Relaxed surfaces of Rh8Ga6Bi2Ba (P4/mmm)

Miller indices refer to the conventional cell with roughly a = 4.2 Å, c = 33.2 Å. A slab's termination, or an adsorbate's site, needn't be the most stable one. Unless it was free, the lattice is the bulk crystal's, which may come from another functional.

A (201) slab (10 Ba, 20 Bi, 60 Ga and 80 Rh atoms), relaxed in r2SCAN with the first 65 atoms held:
170
Lattice="4.2215 0 0 0 66.5987 0 0 0 26.2012" pbc="T T F"
Ga 0 11.694 11.195
Ga 2.111 45.094 11.202
Rh 2.111 13.328 11.299
Rh 0 46.627 11.299
Ga 0 14.792 11.392
Ga 2.111 48.104 11.393
Rh 2.111 16.315 11.489
Rh 0 49.615 11.489
Ga 0 17.838 11.586
Ga 2.111 51.126 11.585
Rh 2.111 19.303 11.679
Rh 0 52.602 11.679
Ga 0 20.936 11.782
Ga 2.111 54.135 11.776
Rh 2.111 22.286 11.868
Rh 0 55.585 11.868
Bi 2.111 57.372 11.982
Ba 0 26.141 12.113
Bi 2.111 61.463 12.241
Rh 2.111 29.938 12.354
Ga 0 31.316 12.442
Rh 0 63.237 12.354
Ga 2.111 64.7 12.447
Rh 2.111 32.898 12.542
Rh 0 66.197 12.542
Ga 2.111 1.096 12.637
Ga 0 34.48 12.643
Rh 0 2.559 12.73
Rh 2.111 35.858 12.73
Bi 2.111 4.333 12.843
Ba 0 39.655 12.971
Bi 2.111 8.423 13.103
Rh 0 10.211 13.216
Rh 2.111 43.51 13.216
Ga 2.111 11.661 13.308
Ga 0 44.86 13.302
Rh 0 13.194 13.406
Rh 2.111 46.493 13.406
Ga 2.111 14.67 13.499
Ga 0 47.958 13.499
Rh 0 16.181 13.595
Rh 2.111 49.481 13.595
Ga 2.111 17.692 13.691
Ga 0 51.004 13.692
Rh 0 19.169 13.785
Rh 2.111 52.468 13.785
Ga 2.111 20.702 13.883
Ga 0 54.102 13.889
Rh 0 22.152 13.975
Rh 2.111 55.452 13.975
Bi 2.111 23.939 14.088
Ba 0 59.306 14.22
Bi 2.111 28.029 14.348
Rh 0 29.804 14.461
Rh 2.111 63.103 14.461
Ga 0 64.482 14.548
Ga 2.111 31.267 14.554
Rh 0 32.764 14.649
Rh 2.111 66.063 14.649
Ga 0 1.047 14.749
Ga 2.111 34.262 14.744
Rh 2.111 2.425 14.837
Rh 0 35.725 14.837
Bi 2.111 37.499 14.949
Ba 0 6.222 15.078
Ba 0 28.545 7.165
Bi 2.111 62.19 7.562
Ba 0 37.857 7.747
Ga 0 31.736 8.06
Ga 2.111 65.169 8.079
Ga 0 34.575 8.224
Rh 0 63.765 8.189
Ga 2.111 1.43 8.319
Rh 2.111 30.332 8.271
Bi 2.111 9.158 8.425
Rh 2.111 33.138 8.438
Rh 0 66.586 8.523
Rh 2.111 35.935 8.611
Rh 0 2.891 8.678
Bi 2.111 4.607 8.683
Ga 2.111 12.13 8.881
Rh 0 10.699 9.021
Ga 0 45.211 8.987
Ga 2.111 15.018 9.112
Rh 2.111 43.936 9.135
Ga 0 48.267 9.152
Rh 0 13.525 9.303
Ga 2.111 17.957 9.304
Rh 2.111 46.812 9.273
Ga 0 51.264 9.339
Rh 0 16.469 9.488
Ga 2.111 20.889 9.483
Rh 2.111 49.752 9.476
Bi 2.111 23.974 9.583
Rh 2.111 52.698 9.648
Ga 0 54.326 9.564
Ba 0 60.445 9.636
Rh 0 19.424 9.683
Rh 0 22.311 9.815
Rh 2.111 55.595 9.901
Bi 2.111 28.257 10.126
Rh 0 30.033 10.247
Rh 2.111 63.362 10.216
Ba 0 7.091 10.407
Ga 2.111 31.56 10.391
Ga 0 64.785 10.381
Rh 0 33.009 10.512
Rh 2.111 66.34 10.496
Ga 0 1.332 10.589
Ga 2.111 34.468 10.574
Rh 0 35.987 10.606
Rh 2.111 2.707 10.678
Bi 2.111 37.765 10.71
Bi 2.111 41.877 10.893
Rh 2.111 10.31 11.073
Rh 0 43.627 11.118
Rh 2.111 10.062 15.289
Bi 2.111 41.626 15.317
Rh 0 43.39 15.311
Ga 0 11.469 15.376
Ga 2.111 44.914 15.379
Rh 2.111 13.049 15.463
Rh 0 46.39 15.463
Ga 0 14.52 15.6
Rh 2.111 16.031 15.644
Ga 2.111 47.873 15.614
Rh 0 49.355 15.644
Ga 0 17.504 15.776
Rh 2.111 19.014 15.838
Ga 2.111 50.825 15.801
Rh 0 52.322 15.838
Ga 2.111 53.792 15.944
Ga 0 20.594 15.956
Rh 2.111 22.01 16.114
Rh 0 55.324 16.059
Bi 2.111 57.063 16.295
Rh 2.111 29.772 16.422
Rh 0 63.044 16.496
Bi 2.111 61.37 16.65
Rh 0 65.943 16.625
Ba 0 24.917 16.703
Rh 2.111 32.62 16.696
Ga 0 31.045 16.773
Ga 2.111 64.479 16.83
Rh 0 2.245 16.865
Rh 2.111 35.464 16.853
Ga 2.111 0.772 17.011
Ga 0 34.047 17.006
Bi 2.111 3.94 17.154
Rh 0 10.029 17.323
Rh 2.111 43.47 17.285
Bi 2.111 8.327 17.452
Rh 0 12.914 17.484
Rh 2.111 46.314 17.528
Ga 0 44.707 17.611
Ga 2.111 11.454 17.688
Rh 0 15.85 17.689
Rh 2.111 49.222 17.716
Rh 0 18.768 17.847
Ga 2.111 14.373 17.885
Ba 0 37.224 17.935
Ga 0 47.725 17.865
Rh 2.111 52.132 17.895
Ga 0 50.688 18.048
Rh 2.111 54.982 18.012
Ga 2.111 17.303 18.066
Rh 0 21.584 18.151
Ga 0 53.714 18.179
Ga 2.111 20.18 18.284
Bi 2.111 23.165 18.767

A (101) slab (6 Ba, 12 Bi, 36 Ga and 48 Rh atoms), relaxed in r2SCAN with the first 48 atoms held:
102
Lattice="4.2215 0 0 0 33.4994 0 0 0 29.717" pbc="T T F"
Rh 0 12.716 12.084
Rh 2.111 29.493 12.088
Ga 2.111 14.184 12.271
Ga 0 30.863 12.262
Rh 0 15.686 12.462
Rh 2.111 32.435 12.462
Ga 0 0.509 12.661
Ga 2.111 17.188 12.652
Rh 2.111 1.879 12.835
Rh 0 18.655 12.839
Ga 2.111 20.179 13.032
Rh 0 21.621 13.216
Ba 0 5.653 13.315
Bi 2.111 23.397 13.441
Rh 2.111 9.485 13.802
Ga 0 10.826 13.972
Bi 2.111 27.463 13.958
Rh 2.111 12.45 14.178
Rh 0 29.227 14.182
Ga 0 13.906 14.363
Ga 2.111 30.681 14.367
Rh 2.111 15.42 14.556
Rh 0 32.169 14.556
Ga 2.111 0.158 14.745
Ga 0 16.934 14.748
Rh 0 1.613 14.929
Rh 2.111 18.389 14.933
Ga 0 20.013 15.139
Bi 2.111 3.376 15.153
Rh 2.111 21.355 15.31
Bi 2.111 7.442 15.67
Ba 0 25.187 15.796
Rh 0 9.219 15.896
Ga 2.111 10.661 16.079
Rh 0 12.184 16.272
Rh 2.111 28.961 16.276
Ga 0 30.331 16.45
Ga 2.111 13.652 16.459
Rh 0 15.154 16.65
Rh 2.111 31.903 16.65
Ga 2.111 16.656 16.84
Ga 0 33.476 16.849
Rh 2.111 1.347 17.023
Rh 0 18.123 17.027
Ga 2.111 19.647 17.22
Rh 0 21.089 17.403
Ba 0 5.121 17.503
Bi 2.111 22.865 17.629
Ga 0 31.469 8.037
Rh 2.111 30.186 8.081
Ga 0 1.059 8.438
Rh 2.111 32.994 8.4
Rh 2.111 2.294 8.825
Bi 2.111 28.004 9.588
Ga 0 11.487 9.682
Rh 2.111 10.222 9.785
Ga 0 14.519 10.026
Rh 0 29.704 10.029
Rh 2.111 13.065 10.075
Ga 2.111 31.235 10.227
Ga 0 17.472 10.401
Rh 0 32.699 10.432
Rh 2.111 15.966 10.467
Ga 2.111 0.682 10.604
Rh 0 2.202 10.809
Rh 2.111 18.884 10.823
Ga 0 20.509 10.833
Bi 2.111 3.962 10.907
Rh 2.111 21.764 11.252
Bi 2.111 8.034 11.364
Ba 0 26.025 11.492
Rh 0 9.755 11.725
Ga 2.111 11.262 11.925
Rh 2.111 8.959 17.98
Ga 0 10.329 18.143
Rh 2.111 11.918 18.311
Rh 0 28.761 18.303
Bi 2.111 27.039 18.435
Ga 0 13.369 18.549
Rh 0 31.66 18.612
Rh 2.111 14.88 18.676
Ga 2.111 30.157 18.702
Ga 0 16.341 18.917
Rh 0 1.047 19.046
Rh 2.111 17.847 19.06
Ga 2.111 33.074 19.058
Ga 0 19.41 19.297
Rh 2.111 20.819 19.523
Bi 2.111 2.662 19.601
Rh 0 8.773 20.022
Bi 2.111 7.054 20.108
Rh 0 11.651 20.329
Ba 0 23.704 20.288
Ga 2.111 10.179 20.427
Rh 0 14.565 20.713
Ga 2.111 13.086 20.817
Rh 0 17.463 21.064
Ga 2.111 15.996 21.19
Ba 0 4.65 21.532
Ga 2.111 18.842 21.599
Rh 0 20.25 21.552
Bi 2.111 21.824 22.21

A (201) slab (10 Ba, 20 Bi, 60 Ga and 80 Rh atoms), relaxed in r2SCAN with the first 100 atoms held:
170
Lattice="4.2215 0 0 0 66.5987 0 0 0 30.1731" pbc="T T F"
Rh 2.111 29.938 12.113
Rh 0 63.237 12.113
Ga 0 31.316 12.201
Ga 2.111 64.7 12.206
Rh 2.111 32.898 12.301
Rh 0 66.197 12.301
Ga 2.111 1.096 12.396
Ga 0 34.48 12.402
Rh 0 2.559 12.489
Rh 2.111 35.858 12.489
Bi 2.111 4.333 12.602
Ba 0 39.655 12.73
Bi 2.111 8.423 12.862
Rh 0 10.211 12.975
Rh 2.111 43.51 12.975
Ga 2.111 11.661 13.067
Ga 0 44.86 13.061
Rh 0 13.194 13.165
Rh 2.111 46.493 13.165
Ga 2.111 14.67 13.258
Ga 0 47.958 13.258
Rh 0 16.181 13.354
Rh 2.111 49.481 13.354
Ga 2.111 17.692 13.45
Rh 0 19.169 13.544
Ga 0 51.004 13.451
Rh 2.111 52.468 13.544
Ga 2.111 20.702 13.641
Ga 0 54.102 13.648
Rh 0 22.152 13.734
Rh 2.111 55.452 13.734
Bi 2.111 23.939 13.847
Ba 0 59.306 13.978
Bi 2.111 28.029 14.107
Rh 0 29.804 14.22
Rh 2.111 63.103 14.22
Ga 2.111 31.267 14.312
Ga 0 64.482 14.307
Rh 0 32.764 14.408
Rh 2.111 66.063 14.408
Ga 0 1.047 14.508
Ga 2.111 34.262 14.503
Rh 2.111 2.425 14.596
Rh 0 35.725 14.596
Bi 2.111 37.499 14.708
Ba 0 6.222 14.837
Bi 2.111 41.589 14.968
Rh 2.111 10.077 15.082
Rh 0 43.376 15.082
Ga 0 11.427 15.167
Ga 2.111 44.827 15.174
Rh 2.111 13.06 15.271
Rh 0 46.359 15.271
Ga 0 14.525 15.364
Ga 2.111 47.836 15.365
Rh 2.111 16.048 15.461
Rh 0 49.347 15.461
Ga 0 17.571 15.558
Ga 2.111 50.858 15.557
Rh 2.111 19.035 15.651
Rh 0 52.335 15.651
Ga 2.111 53.867 15.748
Ga 0 20.668 15.754
Rh 2.111 22.018 15.84
Rh 0 55.318 15.84
Bi 2.111 57.105 15.954
Ba 0 25.873 16.085
Bi 2.111 61.195 16.213
Rh 2.111 29.67 16.326
Rh 0 62.969 16.326
Ga 0 31.048 16.414
Ga 2.111 64.432 16.419
Rh 2.111 32.63 16.514
Rh 0 65.93 16.514
Ga 2.111 0.828 16.609
Ga 0 34.212 16.615
Rh 0 2.291 16.702
Rh 2.111 35.591 16.702
Bi 2.111 4.066 16.815
Ba 0 39.387 16.943
Bi 2.111 8.156 17.075
Rh 0 9.943 17.188
Rh 2.111 43.242 17.188
Ga 2.111 11.394 17.28
Ga 0 44.592 17.274
Rh 0 12.926 17.378
Rh 2.111 46.226 17.378
Ga 2.111 14.403 17.471
Ga 0 47.69 17.471
Rh 0 15.914 17.567
Rh 2.111 49.213 17.567
Ga 2.111 17.425 17.663
Ga 0 50.736 17.664
Rh 0 18.901 17.757
Rh 2.111 52.201 17.757
Ga 2.111 20.434 17.854
Rh 0 21.885 17.947
Ga 0 53.834 17.861
Rh 2.111 55.184 17.947
Bi 2.111 23.672 18.06
Ga 0 31.679 7.942
Rh 2.111 30.402 8.064
Rh 2.111 33.224 8.217
Ga 0 34.8 8.181
Rh 2.111 36.055 8.496
Ba 0 4.472 9.628
Bi 2.111 28.31 9.694
Rh 0 30.034 10.04
Ga 0 64.784 9.977
Ga 0 1.188 10.133
Ga 2.111 31.57 10.145
Rh 2.111 63.49 10.155
Rh 0 33.051 10.259
Ga 2.111 34.54 10.345
Rh 2.111 66.342 10.251
Rh 2.111 2.578 10.461
Rh 0 36.096 10.476
Bi 2.111 37.866 10.461
Ga 0 11.759 10.847
Rh 2.111 10.466 11.027
Ga 0 14.834 11.011
Rh 2.111 13.371 11.141
Ga 0 17.822 11.189
Rh 2.111 16.315 11.345
Ga 0 20.886 11.427
Rh 2.111 19.259 11.515
Ba 0 26.474 11.725
Rh 2.111 22.164 11.763
Bi 2.111 61.464 11.923
Rh 0 29.593 18.361
Rh 0 32.505 18.487
Ba 0 58.145 18.524
Bi 2.111 27.876 18.588
Ga 2.111 31.017 18.674
Rh 0 35.407 18.736
Ga 2.111 33.939 18.869
Bi 2.111 37.102 19.027
Rh 0 43.178 19.235
Rh 2.111 9.8 19.323
Bi 2.111 41.476 19.314
Ga 0 11.217 19.361
Rh 2.111 12.804 19.422
Rh 0 46.086 19.372
Ba 0 6.819 19.51
Ga 0 14.294 19.565
Rh 2.111 15.788 19.605
Ga 2.111 44.623 19.564
Rh 0 49.043 19.576
Ga 2.111 47.555 19.736
Ga 0 17.273 19.757
Rh 2.111 18.772 19.802
Rh 0 51.978 19.755
Ga 0 20.351 19.943
Ga 2.111 50.509 19.932
Rh 0 54.818 20.04
Rh 2.111 21.765 20.074
Ga 2.111 53.398 20.157
Ba 0 24.75 20.641
Bi 2.111 56.409 20.589
Rh 0 9.928 21.401
Rh 0 12.757 21.453
Ga 2.111 11.309 21.718
Rh 0 15.657 21.66
Bi 2.111 8.271 21.769
Rh 0 18.56 21.825
Ga 2.111 14.178 21.861
Ga 2.111 17.097 22.047
Rh 0 21.376 22.126
Ga 2.111 19.966 22.269
Bi 2.111 22.984 22.671

A (103) slab (6 Ba, 12 Bi, 36 Ga and 48 Rh atoms), relaxed in r2SCAN with the first 46 atoms held:
102
Lattice="4.2215 0 0 0 35.5638 0 0 0 29.7567" pbc="T T F"
Ga 0 28.069 12.337
Ga 2.111 10.354 12.362
Ga 0 16.847 12.578
Bi 2.111 34.735 12.618
Rh 2.111 5.426 12.743
Rh 0 11.769 12.901
Rh 2.111 29.551 12.901
Rh 2.111 18.111 13.059
Ga 0 6.69 13.225
Bi 2.111 24.366 13.184
Ga 2.111 13.183 13.44
Ga 0 31.032 13.466
Rh 2.111 8.22 13.807
Rh 0 26.027 13.817
Rh 0 14.566 13.967
Rh 2.111 32.322 13.957
Bi 2.111 3.001 14.078
Ga 0 9.591 14.33
Ga 2.111 27.397 14.339
Ba 0 21.72 14.435
Ga 2.111 16.001 14.514
Rh 0 4.675 14.715
Rh 2.111 11.017 14.873
Rh 0 28.799 14.873
Rh 0 17.359 15.032
Ga 2.111 6.033 15.233
Ba 0 0.314 15.312
Ga 0 12.443 15.417
Ga 2.111 30.201 15.408
Bi 2.111 19.033 15.669
Rh 0 7.468 15.78
Rh 2.111 25.275 15.79
Rh 2.111 13.814 15.94
Rh 0 31.571 15.93
Ga 2.111 8.851 16.307
Ga 0 26.566 16.281
Ga 0 15.344 16.522
Bi 2.111 33.232 16.563
Rh 2.111 3.923 16.688
Rh 0 10.265 16.846
Rh 2.111 28.047 16.846
Rh 2.111 16.608 17.004
Bi 2.111 22.862 17.129
Ga 0 5.187 17.169
Ga 2.111 11.68 17.385
Ga 0 29.528 17.41
Rh 2.111 28.442 8.102
Ga 0 29.691 8.364
Rh 2.111 7.181 9.009
Bi 2.111 25.957 9
Rh 2.111 31.076 9.083
Ga 0 8.425 9.235
Ga 0 32.579 9.475
Bi 2.111 4.671 9.909
Rh 0 27.491 9.879
Rh 2.111 9.844 9.989
Rh 2.111 33.704 10.159
Ga 0 11.26 10.282
Ga 2.111 28.908 10.446
Ba 0 23.691 10.482
Ga 2.111 17.493 10.642
Rh 0 6.198 10.775
Rh 2.111 12.581 11.042
Rh 0 30.287 10.991
Ba 0 2.315 11.336
Ga 2.111 7.609 11.342
Ga 0 14.088 11.271
Rh 0 18.865 11.256
Bi 2.111 20.546 11.322
Ga 2.111 31.681 11.495
Rh 2.111 26.726 11.807
Rh 0 8.973 11.889
Rh 2.111 15.346 12.015
Rh 0 33.088 12.038
Rh 2.111 6.696 17.69
Rh 0 24.523 17.655
Rh 0 13.056 17.869
Rh 2.111 30.827 17.942
Bi 2.111 1.551 18.343
Ga 0 8.052 18.261
Ba 0 19.661 18.346
Ga 2.111 14.424 18.431
Ga 2.111 25.81 18.417
Rh 0 3.243 18.611
Rh 2.111 9.458 18.746
Rh 0 27.257 18.655
Rh 0 15.816 18.987
Ga 0 10.87 19.316
Ba 0 33.497 19.344
Ga 2.111 4.49 19.357
Ga 2.111 28.488 19.486
Rh 0 5.956 19.594
Rh 2.111 12.225 19.816
Bi 2.111 17.364 19.832
Rh 0 29.866 19.799
Ga 2.111 7.247 20.365
Rh 0 8.69 20.649
Ga 0 13.653 20.602
Rh 2.111 14.893 20.78
Bi 2.111 31.236 20.8
Ga 2.111 10.093 21.401
Rh 0 11.386 21.651

A (115) slab (8 Ba, 16 Bi, 48 Ga and 64 Rh atoms), relaxed in r2SCAN with the first 54 atoms held:
136
Lattice="5.9701 0 0 2.9851 36.4301 0 0 0 26.6921" pbc="T T F"
Ga 2.985 32.538 11.335
Ga 5.97 10.934 11.449
Ga 5.97 32.616 11.37
Ga 2.985 11.026 11.49
Rh 4.478 22.45 11.713
Rh 7.463 22.45 11.713
Rh 1.493 0.871 11.838
Rh 4.478 0.871 11.838
Ba 5.97 26.585 11.934
Ba 2.985 4.953 12.035
Rh 1.493 15.769 11.985
Rh 4.478 15.769 11.985
Rh 4.478 30.667 12.131
Rh 7.463 30.667 12.131
Rh 1.493 9.088 12.256
Rh 4.478 9.088 12.256
Ga 5.97 20.512 12.479
Ga 2.985 20.604 12.52
Ga 2.985 35.43 12.634
Ga 5.97 35.353 12.599
Ga 2.985 13.777 12.726
Ga 5.97 13.766 12.721
Bi 2.985 28.433 12.764
Bi 5.97 6.844 12.884
Rh 4.478 18.5 13.211
Rh 7.463 18.5 13.211
Rh 4.478 33.373 13.346
Rh 7.463 33.373 13.346
Rh 1.493 11.815 13.481
Rh 4.478 11.815 13.481
Bi 5.97 23.472 13.808
Bi 2.985 1.882 13.928
Ga 2.985 16.539 13.966
Ga 5.97 16.55 13.971
Ga 5.97 31.315 14.058
Ga 2.985 31.393 14.093
Ga 2.985 9.711 14.172
Ga 5.97 9.803 14.213
Rh 4.478 21.227 14.436
Rh 7.463 21.227 14.436
Rh 4.478 36.079 14.561
Rh 7.463 36.079 14.561
Rh 1.493 14.546 14.708
Rh 4.478 14.546 14.708
Ba 2.985 25.362 14.657
Ba 5.97 3.73 14.758
Rh 4.478 29.444 14.854
Rh 7.463 29.444 14.854
Rh 1.493 7.865 14.979
Rh 4.478 7.865 14.979
Ga 2.985 19.289 15.202
Ga 5.97 19.381 15.243
Ga 2.985 34.13 15.322
Ga 5.97 34.207 15.357
Rh 4.487 35.673 8.149
Rh 1.497 14.09 8.222
Rh 4.473 14.091 8.221
Bi 5.981 25.771 8.313
Bi 2.892 4.111 8.392
Ga 2.986 12.15 8.631
Ga 5.969 12.167 8.628
Ga 2.987 18.824 8.593
Ga 5.969 18.833 8.614
Ga 3.007 33.79 8.613
Ga 5.926 33.769 8.661
Ba 3.017 28.169 8.972
Ba 5.96 6.643 9.099
Rh 1.457 2.068 9.246
Rh 4.468 23.805 9.235
Rh 7.481 23.799 9.234
Rh 4.443 2.2 9.329
Rh 1.497 17.025 9.351
Rh 4.474 17.023 9.351
Rh 7.454 32.011 9.434
Rh 4.475 31.926 9.471
Rh 1.507 10.405 9.571
Rh 4.461 10.402 9.572
Ga 2.989 21.788 9.608
Ga 5.971 21.915 9.72
Ga 5.872 0.145 9.768
Ga 3.008 0.254 9.863
Ga 2.985 15.023 9.943
Ga 5.97 15.029 9.932
Bi 6.007 29.725 9.894
Bi 2.98 8.147 10.007
Rh 4.477 19.835 10.416
Rh 7.464 19.836 10.415
Rh 7.443 34.649 10.61
Rh 4.436 34.606 10.699
Rh 1.485 13.04 10.818
Rh 4.485 13.039 10.818
Bi 5.997 3.136 11.205
Ga 5.97 17.776 11.249
Bi 2.987 24.736 11.184
Ga 2.985 17.8 11.253
Ga 2.985 12.515 15.439
Ga 5.971 12.539 15.443
Bi 2.985 5.579 15.508
Bi 5.999 27.18 15.487
Rh 1.485 17.276 15.874
Rh 4.485 17.276 15.874
Rh 7.421 32.139 15.993
Rh 4.457 32.096 16.082
Rh 1.495 10.48 16.277
Rh 4.478 10.48 16.277
Ga 2.985 15.292 16.749
Bi 2.979 22.168 16.685
Bi 6.005 0.59 16.798
Ga 5.97 15.287 16.76
Ga 3.008 30.062 16.83
Ga 5.873 30.17 16.924
Ga 5.971 8.4 16.972
Ga 2.989 8.528 17.084
Rh 4.462 19.913 17.121
Rh 7.477 19.911 17.121
Rh 7.461 34.819 17.221
Rh 1.497 13.292 17.341
Rh 4.474 13.29 17.341
Rh 4.469 34.734 17.258
Rh 4.444 28.115 17.362
Rh 7.429 28.246 17.446
Rh 1.511 6.518 17.459
Rh 4.467 6.51 17.457
Ba 5.961 23.673 17.593
Ba 3.016 2.145 17.72
Ga 2.942 32.976 18.031
Ga 2.984 11.491 18.099
Ga 5.972 11.483 18.078
Ga 5.969 18.148 18.064
Ga 2.984 18.165 18.061
Ga 5.992 32.955 18.079
Bi 2.894 26.204 18.301
Bi 5.982 4.545 18.378
Rh 1.497 16.225 18.471
Rh 4.472 16.225 18.471
Rh 7.472 31.072 18.543
